Relaxed structures from a DFT study of atomic Cl adsorbed on bare anatase TiO2(101)

They can include metastable forms and reference structures, such as a clean host or a free molecule. Learned potentials proposed many of the starting structures, and made any amorphous part.

A slab (ClO96Ti48, net moment 1 μB), relaxed in r2SCAN+rVV10 with the first 36 atoms held:
145
Lattice="11.3252 0 0 0 10.2475 0 0 0 30" pbc="T T F"
O 3.773 1.525 5
O 7.548 1.525 5
O 11.323 1.525 5
O 1.885 6.649 5
O 5.661 6.649 5
O 9.436 6.649 5
O 1.886 3.627 5.66
O 5.661 3.627 5.66
O 9.436 3.627 5.66
O 3.773 8.751 5.66
O 7.548 8.751 5.66
O 11.323 8.751 5.66
Ti 3.774 3.12 5.878
Ti 7.549 3.12 5.878
Ti 11.324 3.12 5.878
Ti 1.886 8.243 5.878
Ti 5.661 8.243 5.878
Ti 9.436 8.243 5.878
Ti 3.773 0.345 6.408
Ti 7.548 0.345 6.408
Ti 11.323 0.345 6.408
O 3.773 5.083 6.402
O 7.548 5.083 6.402
O 11.323 5.083 6.402
Ti 1.885 5.469 6.408
Ti 5.66 5.469 6.408
Ti 9.435 5.469 6.408
O 1.886 10.207 6.402
O 5.661 10.207 6.402
O 9.436 10.207 6.402
O 3.773 2.171 7.378
O 7.549 2.171 7.378
O 11.324 2.171 7.378
O 1.886 7.295 7.378
O 5.661 7.295 7.378
O 9.436 7.295 7.378
O 3.773 10.165 8.45
O 11.324 10.164 8.45
O 1.886 5.039 8.452
O 5.66 5.037 8.457
O 9.434 5.04 8.451
O 7.549 10.165 8.451
Ti 3.773 1.671 9.321
Ti 7.547 1.669 9.321
Ti 11.323 1.67 9.32
Ti 1.887 6.794 9.322
Ti 5.662 6.784 9.319
Ti 9.436 6.793 9.321
O 1.885 2.071 9.37
O 5.66 2.07 9.371
O 9.435 2.07 9.37
O -0.001 7.192 9.37
O 3.775 7.191 9.372
O 7.548 7.191 9.372
O 3.772 3.564 9.948
O 7.547 3.564 9.947
O 11.323 3.565 9.946
O 1.887 8.688 9.94
O 5.661 8.688 9.938
O 9.436 8.688 9.94
Ti 5.66 3.944 10.008
Ti 1.885 3.951 9.991
Ti 9.434 3.95 9.991
Ti 3.777 9.073 9.986
Ti 7.546 9.074 9.99
Ti 11.324 9.074 9.988
O 3.775 0.61 10.844
O 7.544 0.611 10.844
O 11.322 0.609 10.842
O 1.887 5.732 10.845
O 5.664 5.728 10.848
O 9.438 5.732 10.844
O 1.886 3.527 11.963
O 5.658 3.517 11.979
O 9.43 3.527 11.96
O -0.001 8.653 11.957
O 3.776 8.654 11.953
O 7.549 8.654 11.956
Ti 3.771 0.194 12.808
Ti 7.545 0.193 12.812
Ti 11.322 0.191 12.809
Ti 1.888 5.313 12.813
Ti 5.666 5.296 12.808
Ti 9.438 5.313 12.812
O 1.884 0.581 12.853
O 5.657 0.577 12.869
O 9.434 0.579 12.855
O 0.002 5.698 12.861
O 3.777 5.696 12.859
O 7.55 5.695 12.864
O 11.322 2.07 13.437
O 1.888 7.191 13.432
O 5.664 7.193 13.429
O 9.439 7.193 13.431
O 3.769 2.064 13.46
O 7.545 2.065 13.459
Ti 1.882 2.471 13.487
Ti 5.656 2.457 13.54
Ti 9.434 2.47 13.485
Ti 0 7.595 13.48
Ti 3.78 7.59 13.468
Ti 7.547 7.594 13.478
O 9.446 4.226 14.348
O 3.763 9.346 14.342
O 0.005 9.351 14.347
O 7.551 9.35 14.344
O 1.894 4.225 14.355
O 5.662 4.229 14.357
O 1.859 1.974 15.441
O 9.443 1.978 15.433
O 0 7.106 15.431
O 3.781 7.105 15.42
O 7.554 7.111 15.427
O 5.647 1.977 15.485
Ti 1.891 3.817 16.395
Ti 5.677 3.815 16.381
Ti 9.44 3.817 16.39
O 0.001 4.207 16.383
O 3.777 4.191 16.403
O 7.564 4.222 16.36
Ti 3.787 8.914 16.363
Ti 7.535 8.936 16.383
Ti 11.321 8.926 16.389
O 1.893 9.341 16.402
O 5.656 9.347 16.37
O 9.438 9.326 16.381
Ti 1.827 1.047 16.949
Ti 9.438 1.039 16.936
Ti 0.001 6.156 16.933
Ti 3.783 6.15 16.923
Ti 7.553 6.165 16.929
O 3.758 0.578 17.133
Ti 5.722 1.062 17.071
O 1.89 5.654 17.148
O 5.667 5.668 17.136
O 7.567 0.53 17.177
O 11.309 0.526 17.175
O 9.442 5.658 17.16
O 1.867 2.646 17.813
O 9.435 2.644 17.801
O 5.754 2.715 17.826
O 0.003 7.761 17.801
O 3.769 7.753 17.779
O 7.541 7.77 17.795
Cl 4.796 0.197 19.259

A slab (ClO96Ti48, net moment 1 μB), relaxed in r2SCAN+rVV10 with the first 36 atoms held:
145
Lattice="11.3252 0 0 0 10.2475 0 0 0 30" pbc="T T F"
O 3.773 1.525 5
O 7.548 1.525 5
O 11.323 1.525 5
O 1.885 6.649 5
O 5.661 6.649 5
O 9.436 6.649 5
O 1.886 3.627 5.66
O 5.661 3.627 5.66
O 9.436 3.627 5.66
O 3.773 8.751 5.66
O 7.548 8.751 5.66
O 11.323 8.751 5.66
Ti 3.774 3.12 5.878
Ti 7.549 3.12 5.878
Ti 11.324 3.12 5.878
Ti 1.886 8.243 5.878
Ti 5.661 8.243 5.878
Ti 9.436 8.243 5.878
Ti 3.773 0.345 6.408
Ti 7.548 0.345 6.408
Ti 11.323 0.345 6.408
O 3.773 5.083 6.402
O 7.548 5.083 6.402
O 11.323 5.083 6.402
Ti 1.885 5.469 6.408
Ti 5.66 5.469 6.408
Ti 9.435 5.469 6.408
O 1.886 10.207 6.402
O 5.661 10.207 6.402
O 9.436 10.207 6.402
O 3.773 2.171 7.378
O 7.549 2.171 7.378
O 11.324 2.171 7.378
O 1.886 7.295 7.378
O 5.661 7.295 7.378
O 9.436 7.295 7.378
O 1.885 5.037 8.457
O 5.659 5.04 8.451
O 9.436 5.04 8.452
O 3.774 10.165 8.451
O 7.548 10.165 8.45
O 11.323 10.165 8.45
Ti 3.772 1.67 9.321
Ti 7.547 1.671 9.32
Ti 11.323 1.671 9.321
Ti 1.887 6.784 9.319
Ti 5.661 6.794 9.321
Ti 9.437 6.794 9.322
O 1.885 2.07 9.371
O 5.66 2.071 9.37
O 9.435 2.071 9.37
O 0 7.191 9.372
O 3.773 7.192 9.372
O 7.549 7.193 9.37
O 3.772 3.564 9.948
O 7.548 3.565 9.947
O 11.322 3.564 9.949
O 1.886 8.689 9.939
O 5.661 8.689 9.941
O 9.437 8.689 9.941
Ti 1.885 3.945 10.008
Ti 5.66 3.951 9.991
Ti 9.435 3.951 9.992
Ti 0.002 9.074 9.987
Ti 3.771 9.074 9.99
Ti 7.549 9.075 9.988
O 0 0.611 10.844
O 3.769 0.611 10.845
O 7.547 0.609 10.842
O 1.889 5.729 10.848
O 5.663 5.733 10.844
O 9.437 5.732 10.845
O 1.883 3.518 11.979
O 5.655 3.527 11.96
O 9.437 3.527 11.964
O 0.001 8.654 11.953
O 3.774 8.655 11.957
O 7.549 8.654 11.958
Ti 3.77 0.194 12.812
Ti 7.547 0.192 12.81
Ti 11.321 0.194 12.809
Ti 1.891 5.298 12.809
Ti 5.663 5.314 12.812
Ti 9.438 5.313 12.814
O 1.882 0.578 12.87
O 5.659 0.58 12.856
O 9.434 0.582 12.854
O 0.001 5.697 12.859
O 3.775 5.697 12.864
O 7.552 5.699 12.861
O 7.547 2.07 13.437
O 1.889 7.194 13.43
O 5.663 7.194 13.432
O 9.438 7.192 13.433
O 3.77 2.066 13.46
O 11.319 2.064 13.461
Ti 1.882 2.459 13.54
Ti 5.659 2.471 13.486
Ti 9.433 2.471 13.488
Ti 0.005 7.59 13.468
Ti 3.772 7.595 13.479
Ti 7.551 7.596 13.48
O 5.671 4.227 14.348
O 11.314 9.347 14.343
O 3.776 9.351 14.345
O 7.555 9.352 14.348
O 1.887 4.23 14.357
O 9.444 4.226 14.355
O 5.667 1.979 15.433
O 9.409 1.975 15.442
O 0.006 7.107 15.421
O 3.778 7.112 15.428
O 7.55 7.107 15.432
O 1.873 1.979 15.486
Ti 1.901 3.816 16.382
Ti 5.664 3.819 16.39
Ti 9.441 3.819 16.396
O 0.002 4.193 16.403
O 3.788 4.224 16.361
O 7.551 4.209 16.384
Ti 0.012 8.916 16.363
Ti 3.76 8.937 16.384
Ti 7.545 8.927 16.389
O 1.881 9.349 16.373
O 5.662 9.327 16.381
O 9.443 9.342 16.402
Ti 5.663 1.04 16.937
Ti 0.008 6.151 16.924
Ti 3.778 6.166 16.93
Ti 7.551 6.157 16.934
Ti 9.377 1.049 16.951
O 11.308 0.58 17.132
Ti 1.948 1.063 17.071
O 1.892 5.67 17.138
O 9.44 5.655 17.149
O 3.792 0.531 17.177
O 7.534 0.527 17.176
O 5.667 5.659 17.16
O 5.66 2.645 17.802
O 9.417 2.648 17.814
O 1.979 2.716 17.827
O 3.767 7.772 17.796
O 7.552 7.763 17.802
O 11.319 7.755 17.78
Cl 1.014 0.2 19.259
